Relaxed structures from a DFT study of Ge on Ru's site at the basal ⟨a⟩ edge dislocation in Ru (P63/mmc)

They can include metastable forms and reference structures, such as a clean host or a free molecule. Learned potentials proposed many of the starting structures, and made any amorphous part.

The defect in the dipole's cell (GeRu743), relaxed in PBEsol with the first 500 atoms held:
744
Lattice="41.8698 0 0 0.0729 25.5336 2.3305 0 0 9.3219" pbc="T T T"
Ru 9.901 5.577 0.554
Ru 15.733 1.311 0.733
Ru 7.262 1.406 0.698
Ru 10.095 1.443 0.69
Ru 12.938 1.419 0.696
Ru 16.022 5.474 0.738
Ru 13.245 5.621 0.669
Ru 26.88 0.746 0.822
Ru 29.653 0.678 0.839
Ru 24.102 0.865 0.804
Ru 21.319 1.009 0.784
Ru 18.534 1.159 0.763
Ru 26.981 4.971 0.786
Ru 24.264 5.072 0.781
Ru 21.541 5.201 0.775
Ru 18.815 5.339 0.767
Ru 8.628 3.496 1.405
Ru 11.547 3.532 1.365
Ru 31.076 15.544 1.428
Ru 28.512 15.559 1.446
Ru 20.036 3.173 1.536
Ru 17.249 3.324 1.504
Ru 14.428 3.473 1.461
Ru 25.691 7.139 1.548
Ru 28.376 7.061 1.546
Ru 28.44 11.312 1.517
Ru 25.809 11.398 1.529
Ru 23.187 11.537 1.545
Ru 25.926 15.669 1.498
Ru 23.345 15.846 1.531
Ru 28.304 2.821 1.577
Ru 25.554 2.906 1.566
Ru 22.799 3.031 1.552
Ru 23.013 7.254 1.551
Ru 20.35 7.39 1.56
Ru 17.712 7.539 1.58
Ru 15.136 7.723 1.636
Ru 20.576 11.691 1.563
Ru 17.971 11.848 1.583
Ru 15.368 11.998 1.605
Ru 7.533 12.089 1.621
Ru 10.146 12.115 1.636
Ru 12.755 12.094 1.623
Ru 20.738 16.004 1.55
Ru 18.112 16.15 1.561
Ru 4.835 16.262 1.568
Ru 7.493 16.35 1.574
Ru 15.468 16.273 1.569
Ru 10.153 16.38 1.577
Ru 12.812 16.356 1.575
Ru 12.62 7.874 1.74
Ru 10.159 7.818 1.769
Ru 11.422 5.6 2.842
Ru 8.68 5.588 2.918
Ru 28.592 17.646 2.932
Ru 31.086 17.719 2.886
Ru 33.555 17.657 2.933
Ru 8.665 1.425 3.028
Ru 11.523 1.447 3.008
Ru 14.332 1.374 3.049
Ru 28.467 13.443 3.032
Ru 26.085 17.808 3.018
Ru 36.075 17.835 3.034
Ru 25.491 0.802 3.143
Ru 22.711 0.936 3.125
Ru 19.927 1.083 3.104
Ru 17.135 1.235 3.081
Ru 28.34 4.937 3.118
Ru 25.622 5.018 3.114
Ru 22.904 5.135 3.109
Ru 20.179 5.269 3.102
Ru 17.424 5.408 3.087
Ru 14.637 5.551 3.055
Ru 28.409 9.181 3.082
Ru 25.753 9.265 3.088
Ru 23.11 9.389 3.096
Ru 20.483 9.535 3.108
Ru 17.877 9.694 3.126
Ru 25.853 13.541 3.052
Ru 23.251 13.691 3.074
Ru 20.646 13.848 3.094
Ru 18.035 14.002 3.112
Ru 15.413 14.139 3.127
Ru 7.516 14.218 3.138
Ru 12.781 14.225 3.141
Ru 10.149 14.255 3.145
Ru 23.505 17.998 3.076
Ru 38.666 18.003 3.083
Ru 20.871 18.149 3.099
Ru 41.309 18.143 3.099
Ru 2.106 18.274 3.105
Ru 18.208 18.285 3.106
Ru 4.784 18.389 3.108
Ru 15.529 18.399 3.109
Ru 7.47 18.469 3.11
Ru 10.157 18.503 3.111
Ru 12.845 18.476 3.11
Ru 23.964 22.217 3.147
Ru 21.185 22.365 3.122
Ru 1.918 22.499 3.104
Ru 18.419 22.509 3.104
Ru 4.67 22.621 3.091
Ru 15.664 22.633 3.09
Ru 7.418 22.709 3.08
Ru 10.166 22.745 3.076
Ru 12.916 22.717 3.08
Ru 28.269 0.706 3.165
Ru 15.295 9.866 3.158
Ru 7.577 9.971 3.202
Ru 10.145 9.992 3.228
Ru 12.716 9.982 3.209
Ru 26.804 22.048 3.212
Ru 35.439 22.073 3.187
Ru 29.651 22.044 3.258
Ru 32.563 22.01 3.283
Ru 10.095 3.496 3.707
Ru 12.965 3.523 3.729
Ru 15.847 3.402 3.819
Ru 7.219 3.535 3.766
Ru 29.798 15.538 3.765
Ru 32.359 15.541 3.765
Ru 27.219 15.601 3.803
Ru 24.638 15.758 3.849
Ru 6.004 24.78 3.836
Ru 14.339 24.794 3.835
Ru 8.776 24.852 3.818
Ru 11.563 24.857 3.816
Ru 26.929 2.857 3.902
Ru 24.178 2.965 3.89
Ru 21.42 3.101 3.875
Ru 18.645 3.248 3.851
Ru 27.032 7.095 3.877
Ru 24.351 7.192 3.88
Ru 21.679 7.32 3.885
Ru 19.028 7.463 3.896
Ru 16.419 7.627 3.931
Ru 27.124 11.348 3.852
Ru 24.496 11.463 3.868
Ru 21.881 11.614 3.884
Ru 19.273 11.769 3.903
Ru 16.671 11.926 3.925
Ru 14.065 12.057 3.946
Ru 22.046 15.927 3.871
Ru 19.427 16.079 3.886
Ru 3.511 16.205 3.895
Ru 16.792 16.215 3.895
Ru 6.163 16.311 3.901
Ru 14.141 16.321 3.902
Ru 8.823 16.374 3.906
Ru 11.482 16.376 3.906
Ru 25.163 20.055 3.914
Ru 37.018 20.067 3.911
Ru 22.414 20.2 3.89
Ru 39.795 20.197 3.889
Ru 0.649 20.329 3.881
Ru 19.677 20.339 3.882
Ru 3.369 20.455 3.876
Ru 16.955 20.466 3.876
Ru 6.086 20.557 3.871
Ru 8.803 20.618 3.868
Ru 11.521 20.618 3.868
Ru 14.239 20.567 3.871
Ru 25.485 24.225 3.919
Ru 22.684 24.381 3.895
Ru 19.899 24.53 3.872
Ru 17.116 24.674 3.852
Ru 13.884 7.835 4.021
Ru 8.841 12.116 3.961
Ru 11.449 12.112 3.962
Ru 34.244 19.921 3.964
Ru 28.156 19.956 4.011
Ru 28.278 24.123 3.964
Ru 31.118 24.094 3.968
Ru 8.9 7.882 4.086
Ru 11.399 7.853 4.086
Ru 30.942 19.965 4.109
Ru 10.269 5.571 5.209
Ru 29.826 17.681 5.232
Ru 32.326 17.655 5.23
Ru 13.051 5.58 5.301
Ru 27.34 17.704 5.299
Ru 34.816 17.721 5.333
Ru 21.319 1.009 5.445
Ru 18.533 1.158 5.423
Ru 15.732 1.314 5.398
Ru 7.263 1.408 5.362
Ru 10.099 1.441 5.35
Ru 12.938 1.415 5.354
Ru 26.981 4.971 5.446
Ru 24.264 5.072 5.442
Ru 21.542 5.2 5.436
Ru 18.805 5.34 5.428
Ru 16.055 5.485 5.403
Ru 27.08 9.217 5.416
Ru 24.429 9.324 5.422
Ru 21.794 9.461 5.431
Ru 19.177 9.613 5.447
Ru 29.773 13.424 5.356
Ru 27.157 13.481 5.372
Ru 24.552 13.614 5.393
Ru 21.949 13.77 5.415
Ru 19.341 13.926 5.434
Ru 24.804 17.913 5.388
Ru 37.364 17.922 5.394
Ru 22.193 18.076 5.422
Ru 39.986 18.074 5.423
Ru 0.77 18.21 5.434
Ru 19.542 18.219 5.433
Ru 3.444 18.335 5.437
Ru 16.87 18.346 5.438
Ru 6.126 18.435 5.439
Ru 14.188 18.442 5.44
Ru 8.813 18.493 5.441
Ru 11.502 18.498 5.441
Ru 0.54 22.431 5.442
Ru 19.799 22.439 5.442
Ru 3.295 22.563 5.428
Ru 17.041 22.574 5.428
Ru 6.044 22.671 5.416
Ru 8.793 22.734 5.408
Ru 11.54 22.739 5.406
Ru 14.29 22.681 5.415
Ru 26.879 0.745 5.482
Ru 29.655 0.68 5.501
Ru 24.102 0.865 5.465
Ru 16.585 9.782 5.469
Ru 14.003 9.938 5.516
Ru 16.725 14.076 5.45
Ru 6.198 14.183 5.463
Ru 8.833 14.246 5.474
Ru 14.098 14.19 5.466
Ru 11.465 14.251 5.474
Ru 25.371 22.137 5.498
Ru 36.843 22.145 5.501
Ru 22.573 22.291 5.466
Ru 8.864 9.995 5.552
Ru 11.425 9.997 5.553
Ru 28.251 22.013 5.587
Ru 31.119 22.04 5.611
Ru 33.997 21.997 5.553
Ru 8.654 3.524 6.037
Ru 11.563 3.492 6.06
Ru 14.411 3.491 6.104
Ru 31.078 15.544 6.089
Ru 28.507 15.555 6.109
Ru 10.173 24.868 6.145
Ru 28.303 2.821 6.237
Ru 25.555 2.905 6.227
Ru 22.8 3.03 6.213
Ru 20.034 3.174 6.195
Ru 17.253 3.323 6.17
Ru 25.691 7.139 6.209
Ru 28.375 7.061 6.207
Ru 23.013 7.254 6.212
Ru 20.35 7.39 6.219
Ru 17.717 7.541 6.242
Ru 28.44 11.312 6.177
Ru 25.809 11.4 6.19
Ru 23.187 11.538 6.206
Ru 20.576 11.691 6.224
Ru 17.971 11.849 6.244
Ru 25.928 15.674 6.16
Ru 23.345 15.846 6.192
Ru 20.739 16.005 6.21
Ru 18.112 16.15 6.222
Ru 4.835 16.262 6.229
Ru 7.493 16.349 6.235
Ru 15.468 16.273 6.23
Ru 10.152 16.38 6.238
Ru 12.812 16.356 6.235
Ru 23.795 20.131 6.23
Ru 38.414 20.13 6.224
Ru 21.04 20.27 6.215
Ru 41.158 20.264 6.215
Ru 2.01 20.394 6.209
Ru 18.316 20.404 6.209
Ru 4.727 20.509 6.204
Ru 15.597 20.52 6.204
Ru 7.445 20.594 6.2
Ru 10.162 20.626 6.198
Ru 12.879 20.6 6.2
Ru 24.083 24.305 6.236
Ru 21.291 24.456 6.213
Ru 18.507 24.604 6.193
Ru 4.617 24.726 6.174
Ru 15.727 24.736 6.174
Ru 7.388 24.823 6.159
Ru 12.949 24.831 6.153
Ru 15.139 7.734 6.302
Ru 15.369 11.998 6.266
Ru 7.533 12.088 6.28
Ru 10.145 12.115 6.297
Ru 12.755 12.094 6.286
Ru 26.579 19.988 6.261
Ru 35.618 19.996 6.271
Ru 29.694 24.09 6.309
Ru 32.552 24.109 6.29
Ru 26.886 24.164 6.268
Ru 10.139 7.82 6.431
Ru 12.633 7.89 6.387
Ru 32.526 19.946 6.404
Ru 29.79 19.934 6.478
Ru 8.727 5.606 7.514
Ru 31.066 17.72 7.548
Ru 11.46 5.591 7.553
Ru 33.562 17.645 7.607
Ru 28.604 17.662 7.579
Ru 17.135 1.237 7.741
Ru 8.673 1.441 7.674
Ru 11.529 1.432 7.689
Ru 14.325 1.382 7.705
Ru 14.614 5.551 7.693
Ru 28.409 9.181 7.743
Ru 25.753 9.266 7.749
Ru 28.466 13.443 7.695
Ru 25.854 13.541 7.713
Ru 23.251 13.691 7.735
Ru 26.087 17.817 7.684
Ru 36.074 17.832 7.694
Ru 23.509 18.001 7.739
Ru 38.669 18.001 7.742
Ru 7.418 22.709 7.742
Ru 10.167 22.744 7.737
Ru 12.915 22.716 7.74
Ru 28.265 0.705 7.822
Ru 25.493 0.8 7.807
Ru 22.712 0.935 7.785
Ru 19.926 1.083 7.765
Ru 28.34 4.937 7.779
Ru 25.622 5.018 7.775
Ru 22.904 5.135 7.77
Ru 20.178 5.269 7.763
Ru 17.427 5.41 7.752
Ru 23.109 9.389 7.757
Ru 20.483 9.535 7.768
Ru 17.878 9.694 7.788
Ru 15.296 9.871 7.82
Ru 20.646 13.849 7.755
Ru 18.035 14.002 7.772
Ru 15.413 14.14 7.789
Ru 7.516 14.219 7.8
Ru 12.781 14.225 7.801
Ru 10.149 14.255 7.806
Ru 20.871 18.149 7.758
Ru 41.309 18.143 7.761
Ru 2.105 18.275 7.767
Ru 18.207 18.285 7.767
Ru 4.785 18.389 7.769
Ru 15.53 18.399 7.77
Ru 7.469 18.47 7.771
Ru 10.158 18.503 7.772
Ru 12.845 18.476 7.771
Ru 23.968 22.215 7.813
Ru 21.182 22.366 7.782
Ru 1.919 22.499 7.765
Ru 18.419 22.508 7.765
Ru 4.671 22.622 7.751
Ru 15.664 22.633 7.752
Ru 7.572 9.978 7.861
Ru 10.147 9.992 7.889
Ru 12.711 9.979 7.872
Ru 32.588 22.04 7.914
Ru 26.789 22.065 7.855
Ru 35.429 22.061 7.863
Ru 29.669 22.006 7.952
Ru 7.233 3.523 8.403
Ru 10.09 3.501 8.373
Ru 12.978 3.547 8.415
Ru 29.799 15.545 8.422
Ru 32.359 15.534 8.429
Ru 21.419 3.101 8.536
Ru 18.647 3.249 8.515
Ru 15.836 3.402 8.469
Ru 27.032 7.094 8.539
Ru 24.351 7.193 8.541
Ru 21.679 7.32 8.545
Ru 27.124 11.346 8.514
Ru 24.496 11.464 8.529
Ru 21.881 11.613 8.545
Ru 27.218 15.601 8.463
Ru 24.641 15.761 8.508
Ru 22.045 15.927 8.533
Ru 19.428 16.078 8.547
Ru 39.789 20.197 8.549
Ru 0.649 20.33 8.542
Ru 19.678 20.338 8.543
Ru 3.37 20.455 8.537
Ru 16.956 20.466 8.537
Ru 6.086 20.557 8.532
Ru 8.803 20.615 8.529
Ru 11.521 20.622 8.529
Ru 14.238 20.566 8.532
Ru 19.899 24.531 8.533
Ru 17.116 24.675 8.513
Ru 6.003 24.781 8.498
Ru 8.778 24.85 8.479
Ru 14.338 24.793 8.495
Ru 11.565 24.858 8.479
Ru 26.929 2.857 8.563
Ru 24.178 2.964 8.551
Ru 19.03 7.463 8.559
Ru 16.42 7.631 8.595
Ru 19.273 11.769 8.564
Ru 16.671 11.928 8.587
Ru 8.841 12.112 8.62
Ru 11.449 12.118 8.625
Ru 14.064 12.053 8.607
Ru 3.511 16.204 8.556
Ru 16.792 16.216 8.557
Ru 6.163 16.312 8.562
Ru 14.141 16.32 8.564
Ru 8.823 16.373 8.567
Ru 11.483 16.377 8.567
Ru 27.972 19.916 8.646
Ru 34.109 19.956 8.64
Ru 25.195 20.064 8.578
Ru 37.046 20.061 8.569
Ru 22.405 20.2 8.551
Ru 28.279 24.119 8.621
Ru 31.122 24.092 8.628
Ru 25.484 24.228 8.584
Ru 22.684 24.38 8.554
Ru 13.888 7.837 8.66
Ru 8.905 7.877 8.739
Ru 11.405 7.865 8.753
Ru 31.312 19.96 8.766
Ru 29.821 17.669 9.887
Ru 32.321 17.66 9.899
Ru 29.773 13.418 10.015
Ru 27.158 13.485 10.033
Ru 27.336 17.702 9.981
Ru 34.813 17.72 9.978
Ru 24.803 17.91 10.046
Ru 27.08 9.218 10.076
Ru 24.429 9.323 10.083
Ru 21.794 9.461 10.093
Ru 19.177 9.613 10.107
Ru 16.581 9.779 10.133
Ru 24.551 13.611 10.053
Ru 21.949 13.771 10.076
Ru 19.341 13.926 10.095
Ru 16.725 14.075 10.112
Ru 6.198 14.181 10.124
Ru 8.833 14.248 10.134
Ru 11.465 14.249 10.136
Ru 14.098 14.192 10.126
Ru 37.364 17.924 10.055
Ru 22.192 18.076 10.081
Ru 39.985 18.074 10.086
Ru 0.77 18.21 10.094
Ru 19.542 18.219 10.095
Ru 3.444 18.335 10.098
Ru 16.87 18.346 10.099
Ru 6.126 18.434 10.101
Ru 14.188 18.444 10.101
Ru 8.813 18.495 10.102
Ru 11.502 18.497 10.102
Ru 22.571 22.291 10.124
Ru 0.54 22.431 10.102
Ru 19.8 22.439 10.104
Ru 3.295 22.563 10.089
Ru 17.041 22.575 10.089
Ru 6.044 22.671 10.077
Ru 8.793 22.735 10.068
Ru 11.541 22.739 10.069
Ru 14.289 22.68 10.076
Ru 14.004 9.938 10.177
Ru 8.863 10.001 10.21
Ru 11.424 9.991 10.218
Ru 28.238 21.991 10.223
Ru 33.982 22.011 10.238
Ru 25.381 22.137 10.17
Ru 36.852 22.145 10.153
Ru 31.124 22.035 10.268
Ru 4.617 24.724 10.837
Ru 15.725 24.739 10.833
Ru 7.392 24.823 10.816
Ru 12.953 24.833 10.817
Ru 10.167 24.869 10.807
Ru 26.602 19.988 10.945
Ru 35.639 19.993 10.914
Ru 23.791 20.129 10.887
Ru 38.411 20.131 10.888
Ru 21.041 20.27 10.877
Ru 41.159 20.264 10.876
Ru 2.01 20.394 10.87
Ru 18.316 20.404 10.87
Ru 4.728 20.509 10.865
Ru 15.597 20.52 10.865
Ru 7.445 20.593 10.861
Ru 10.162 20.626 10.859
Ru 12.88 20.6 10.861
Ru 26.892 24.157 10.934
Ru 24.082 24.303 10.898
Ru 21.292 24.456 10.874
Ru 18.506 24.604 10.854
Ru 29.687 24.105 10.951
Ru 32.544 24.093 10.967
Ru 29.75 19.946 11.086
Ru 32.478 19.928 11.131
Ru 4.472 1.298 0.74
Ru 4.174 5.47 0.748
Ru 7.104 5.578 0.68
Ru 32.439 0.684 0.838
Ru 35.213 0.749 0.819
Ru 37.987 0.864 0.802
Ru 40.77 1.004 0.783
Ru 1.678 1.148 0.762
Ru 29.698 4.915 0.788
Ru 32.415 4.919 0.787
Ru 35.134 4.974 0.784
Ru 37.847 5.069 0.779
Ru 40.572 5.194 0.774
Ru 1.429 5.333 0.766
Ru 0.193 3.166 1.536
Ru 2.964 3.31 1.513
Ru 5.789 3.47 1.456
Ru 31.064 7.032 1.546
Ru 33.749 7.064 1.547
Ru 36.453 7.144 1.547
Ru 39.114 7.255 1.544
Ru 31.072 11.28 1.512
Ru 33.705 11.315 1.517
Ru 36.338 11.407 1.529
Ru 38.963 11.542 1.544
Ru 33.65 15.555 1.456
Ru 36.231 15.684 1.505
Ru 38.817 15.851 1.535
Ru 41.43 15.998 1.55
Ru 31.05 2.791 1.58
Ru 33.8 2.824 1.575
Ru 36.546 2.906 1.564
Ru 39.299 3.031 1.551
Ru 41.764 7.388 1.554
Ru 2.553 7.529 1.576
Ru 5.149 7.698 1.621
Ru 41.579 11.69 1.559
Ru 2.317 11.837 1.58
Ru 4.921 11.983 1.602
Ru 2.19 16.139 1.56
Ru 7.663 7.888 1.708
Ru 5.598 5.536 3.048
Ru 31.077 13.42 3.021
Ru 33.689 13.446 3.037
Ru 36.6 0.801 3.142
Ru 39.378 0.939 3.123
Ru 0.288 1.074 3.103
Ru 3.072 1.222 3.083
Ru 5.876 1.365 3.051
Ru 31.057 4.909 3.119
Ru 33.775 4.939 3.116
Ru 36.489 5.018 3.109
Ru 39.208 5.132 3.105
Ru 0.063 5.264 3.099
Ru 2.804 5.401 3.092
Ru 31.069 9.156 3.079
Ru 33.729 9.184 3.081
Ru 36.386 9.272 3.085
Ru 39.031 9.394 3.091
Ru 41.663 9.534 3.102
Ru 2.405 9.681 3.122
Ru 36.301 13.552 3.052
Ru 38.905 13.689 3.078
Ru 41.515 13.848 3.093
Ru 2.26 13.991 3.111
Ru 4.883 14.128 3.126
Ru 38.25 22.215 3.148
Ru 41.03 22.361 3.12
Ru 31.045 0.667 3.172
Ru 33.829 0.709 3.159
Ru 4.991 9.848 3.151
Ru 4.374 3.386 3.817
Ru 29.757 11.285 3.844
Ru 32.389 11.289 3.844
Ru 34.941 15.609 3.811
Ru 29.678 2.797 3.911
Ru 32.426 2.8 3.909
Ru 35.173 2.861 3.901
Ru 37.921 2.958 3.884
Ru 40.68 3.09 3.869
Ru 1.574 3.24 3.857
Ru 29.72 7.038 3.876
Ru 32.408 7.041 3.875
Ru 35.096 7.097 3.876
Ru 37.774 7.196 3.853
Ru 40.45 7.321 3.858
Ru 1.233 7.456 3.894
Ru 3.857 7.608 3.921
Ru 35.024 11.349 3.854
Ru 37.653 11.479 3.863
Ru 40.273 11.623 3.878
Ru 1.013 11.761 3.9
Ru 3.618 11.913 3.922
Ru 6.225 12.043 3.942
Ru 37.52 15.776 3.851
Ru 40.12 15.93 3.873
Ru 0.873 16.072 3.886
Ru 36.746 24.234 3.919
Ru 39.541 24.378 3.893
Ru 0.451 24.522 3.873
Ru 3.229 24.662 3.854
Ru 6.407 7.809 3.983
Ru 33.953 24.124 3.956
Ru 40.768 1.003 5.444
Ru 1.68 1.147 5.425
Ru 4.472 1.295 5.398
Ru 29.699 4.918 5.45
Ru 32.416 4.918 5.449
Ru 35.131 4.97 5.443
Ru 37.848 5.044 5.437
Ru 40.572 5.171 5.432
Ru 1.426 5.33 5.427
Ru 4.2 5.464 5.407
Ru 6.973 5.612 5.356
Ru 29.739 9.16 5.411
Ru 32.398 9.159 5.412
Ru 35.059 9.224 5.413
Ru 37.712 9.355 5.42
Ru 40.356 9.499 5.422
Ru 1.103 9.606 5.442
Ru 32.38 13.419 5.356
Ru 34.996 13.492 5.375
Ru 37.604 13.62 5.395
Ru 40.211 13.775 5.415
Ru 0.953 13.921 5.433
Ru 3.571 14.062 5.448
Ru 32.441 0.681 5.499
Ru 35.211 0.748 5.481
Ru 37.988 0.865 5.462
Ru 3.704 9.759 5.466
Ru 6.28 9.924 5.505
Ru 39.645 22.29 5.46
Ru 5.779 3.459 6.131
Ru 33.645 15.562 6.114
Ru 31.052 2.791 6.241
Ru 33.798 2.822 6.237
Ru 36.542 2.9 6.226
Ru 39.299 3.038 6.211
Ru 0.195 3.161 6.198
Ru 2.969 3.311 6.17
Ru 31.063 7.032 6.207
Ru 33.767 7.065 6.206
Ru 36.417 7.139 6.215
Ge 39.114 7.255 6.21
Ru 41.794 7.388 6.226
Ru 2.541 7.529 6.231
Ru 31.072 11.279 6.172
Ru 33.705 11.317 6.178
Ru 36.335 11.411 6.189
Ru 38.963 11.53 6.204
Ru 41.582 11.697 6.222
Ru 2.318 11.838 6.24
Ru 36.231 15.686 6.166
Ru 38.817 15.838 6.194
Ru 41.43 16.002 6.212
Ru 2.19 16.139 6.222
Ru 38.146 24.303 6.234
Ru 40.93 24.448 6.213
Ru 1.841 24.592 6.194
Ru 5.147 7.694 6.281
Ru 4.921 11.984 6.263
Ru 35.34 24.164 6.267
Ru 7.67 7.877 6.382
Ru 3.073 1.222 7.744
Ru 5.872 1.363 7.714
Ru 5.577 5.539 7.726
Ru 31.069 9.155 7.74
Ru 33.729 9.186 7.744
Ru 36.385 9.271 7.748
Ru 31.076 13.42 7.682
Ru 33.688 13.445 7.696
Ru 36.302 13.542 7.714
Ru 38.905 13.697 7.736
Ru 31.05 0.666 7.833
Ru 33.825 0.71 7.823
Ru 36.601 0.81 7.801
Ru 39.379 0.934 7.784
Ru 0.286 1.081 7.764
Ru 31.058 4.91 7.779
Ru 33.774 4.938 7.779
Ru 36.489 5.018 7.774
Ru 39.21 5.108 7.77
Ru 0.062 5.264 7.764
Ru 2.807 5.399 7.752
Ru 39.03 9.426 7.758
Ru 41.664 9.533 7.767
Ru 2.405 9.684 7.784
Ru 4.992 9.845 7.811
Ru 41.513 13.839 7.756
Ru 2.259 13.991 7.771
Ru 4.883 14.127 7.787
Ru 38.255 22.218 7.805
Ru 41.028 22.357 7.781
Ru 40.682 3.091 8.538
Ru 1.575 3.241 8.515
Ru 4.366 3.386 8.487
Ru 29.72 7.039 8.537
Ru 32.407 7.039 8.536
Ru 35.093 7.098 8.537
Ru 29.757 11.287 8.504
Ru 32.388 11.287 8.504
Ru 35.024 11.351 8.513
Ru 37.65 11.477 8.531
Ru 40.275 11.623 8.544
Ru 34.94 15.609 8.471
Ru 37.521 15.771 8.513
Ru 40.12 15.93 8.534
Ru 0.872 16.07 8.547
Ru 0.45 24.519 8.534
Ru 3.23 24.662 8.515
Ru 29.678 2.797 8.57
Ru 32.424 2.799 8.571
Ru 35.174 2.862 8.561
Ru 37.919 2.958 8.551
Ru 37.756 7.193 8.55
Ru 40.469 7.323 8.558
Ru 1.238 7.457 8.551
Ru 3.858 7.607 8.583
Ru 1.013 11.761 8.56
Ru 3.619 11.911 8.582
Ru 6.224 12.046 8.604
Ru 33.955 24.126 8.621
Ru 36.746 24.229 8.578
Ru 39.541 24.388 8.554
Ru 6.41 7.81 8.658
Ru 32.38 13.422 10.019
Ru 34.997 13.486 10.035
Ru 29.738 9.159 10.072
Ru 32.398 9.161 10.071
Ru 35.059 9.221 10.076
Ru 37.71 9.334 10.08
Ru 40.35 9.467 10.089
Ru 1.102 9.606 10.103
Ru 3.702 9.762 10.125
Ru 37.603 13.623 10.057
Ru 40.21 13.774 10.078
Ru 0.952 13.918 10.094
Ru 3.57 14.062 10.11
Ru 39.642 22.287 10.123
Ru 6.283 9.922 10.167
Ru 35.346 24.168 10.925
Ru 38.145 24.304 10.895
Ru 40.931 24.447 10.874
Ru 1.839 24.593 10.854
